Relaxed point defects in TaCu3Te4 (P-43m)

Each is one defect in a periodic cell, named by the atoms that it adds and removes. Nearby atoms may have rearranged, and its site needn't be the most stable one. Unless it was free, the lattice is the bulk crystal's, which may come from another functional.

Ta in place of one Te atom (Cu18Ta7Te23, charge -2, atomic moments summing to 0.7 μB), relaxed in r2SCAN+rVV10:
48
Lattice="-5.9022 -5.9022 5.9022 -5.9022 5.9022 5.9022 -5.9022 0 -11.8043" pbc="T T T"
Te -7.414 -1.502 -10.235
Cu -5.777 0.078 -8.874
Te -10.272 -1.523 -7.423
Te -7.385 1.505 -7.449
Cu -11.731 -2.961 -5.851
Ta -5.946 -0.063 -5.871
Cu -8.852 0.012 -5.901
Cu -2.952 -0.003 -5.872
Ta -11.589 -5.65 -5.665
Te -7.507 -1.615 -4.358
Te -13.304 -1.539 -4.376
Te -10.278 1.557 -4.389
Te -4.408 1.485 -4.336
Ta -10.176 -4.159 -4.209
Cu -11.799 0.013 -2.958
Cu -5.945 -0.068 -2.936
Te -7.483 -4.367 -1.565
Te -10.271 -1.598 -1.578
Te -16.116 -1.467 -1.496
Te -4.344 -1.517 -1.512
Te -13.323 1.525 -1.497
Te -7.445 1.512 -1.529
Te -10.265 4.399 -1.523
Cu -11.821 -2.963 0.029
Cu -5.909 -2.951 -0.028
Cu -8.835 -0.073 -0.017
Ta -11.784 -0.048 -0.025
Ta -5.899 -0.008 0.014
Cu -2.899 0.02 0.01
Cu -11.776 2.942 0.018
Cu -5.903 2.951 0.008
Cu -14.783 0.162 0.136
Te -13.362 -1.478 1.537
Te -10.237 1.487 1.51
Te -4.363 1.526 1.534
Te -7.42 -1.556 1.555
Te -7.41 4.387 1.56
Cu -11.8 0.005 2.956
Cu -5.904 0.017 2.956
Te -7.424 -4.333 4.382
Te -10.272 -1.52 4.381
Te -7.428 1.568 4.374
Ta -11.832 0.014 5.894
Cu -8.851 0.016 5.903
Ta -5.911 0.018 5.89
Cu -5.896 3.041 5.891
Te -10.287 1.529 7.424
Cu -11.795 0.012 8.904

Ta in place of one Cu atom (Cu17Ta7Te24, charge +2), relaxed in r2SCAN+rVV10:
48
Lattice="-5.9022 -5.9022 5.9022 -5.9022 5.9022 5.9022 -5.9022 0 -11.8043" pbc="T T T"
Cu -5.907 -0.031 -8.849
Te -7.434 1.526 -7.458
Cu -8.852 0.002 -5.906
Ta -5.909 0.001 -5.898
Cu -11.802 2.95 -5.884
Te -7.439 -1.523 -4.358
Te -10.27 1.526 -4.358
Te -10.266 -4.28 -4.288
Cu -11.793 -0.033 -2.966
Cu -5.9 0.005 -2.943
Te -13.329 1.623 -1.624
Te -7.437 -4.362 -1.533
Te -10.267 -1.512 -1.51
Te -4.363 -1.535 -1.546
Te -7.441 1.528 -1.523
Te -10.27 4.361 -1.521
Cu -8.853 -5.892 0
Cu -11.806 -2.951 -0.031
Cu -5.901 -2.941 -0.001
Ta -17.693 -0.002 -0.011
Ta -14.758 -0.027 -0.011
Ta -11.814 0 0.012
Cu -8.843 0.007 0.016
Ta -5.904 -0.01 0
Cu -2.958 0.008 -0.02
Cu -11.8 2.96 0.032
Cu -5.902 2.957 -0.002
Te -10.278 -4.36 1.525
Te -7.44 -1.536 1.543
Te -1.532 -1.517 1.506
Te -10.277 1.52 1.536
Te -4.361 1.529 1.516
Te -7.436 4.378 1.541
Te -13.342 -1.631 1.637
Cu -5.901 0.005 2.937
Cu -11.805 0.018 2.962
Te -4.368 4.265 4.246
Te -7.418 -4.384 4.361
Te -10.27 -1.526 4.357
Te -4.364 -1.518 4.353
Te -7.428 1.541 4.365
Cu -5.898 -2.944 5.865
Ta -11.806 0.001 5.902
Cu -8.852 0.006 5.894
Ta -5.9 0.002 5.894
Te -7.436 -1.548 7.415
Te -10.26 1.542 7.425
Cu -11.794 0.022 8.833
